Relaxed surfaces of Zr5Y2N8 (R-3m)

Miller indices refer to the conventional cell with roughly a = 3.4 Å, c = 57.3 Å. A slab's termination, or an adsorbate's site, needn't be the most stable one. Unless it was free, the lattice is the bulk crystal's, which may come from another functional.

A (0001) slab with N2Zr2 beyond the crystal's formula (10 N, 2 Y and 7 Zr atoms), relaxed in r2SCAN:
19
Lattice="3.3969 0 0 -1.6984 2.9418 0 0 0 37.5549" pbc="T T F"
N 0 1.961 7.109
Zr 0 0 7.658
N 0 0 9.734
Zr 0 1.961 10.755
N 1.698 0.981 12.041
Y 0 0 13.53
N 0 1.961 14.961
Zr 1.698 0.981 16.224
N 0 0 17.489
Zr 0 1.961 18.777
N 1.698 0.981 20.066
Zr 0 0 21.331
N 0 1.961 22.594
Y 1.698 0.981 24.025
N 0 0 25.514
Zr 0 1.961 26.8
N 1.698 0.981 27.82
Zr 1.698 0.981 29.897
N 0 1.961 30.446

A (0001) slab (8 N, 2 Y and 5 Zr atoms), relaxed in r2SCAN:
15
Lattice="3.3969 0 0 -1.6984 2.9418 0 0 0 32.9239" pbc="T T F"
N 0 0 7.583
Zr 0 1.961 8.219
N 1.698 0.981 9.893
Y 0 0 11.018
N 0 1.961 12.718
Zr 1.698 0.981 13.887
N 0 0 15.147
Zr 0 1.961 16.462
N 1.698 0.981 17.777
Zr 0 0 19.036
N 0 1.961 20.206
Y 1.698 0.981 21.906
N 0 0 23.03
Zr 0 1.961 24.705
N 1.698 0.981 25.341
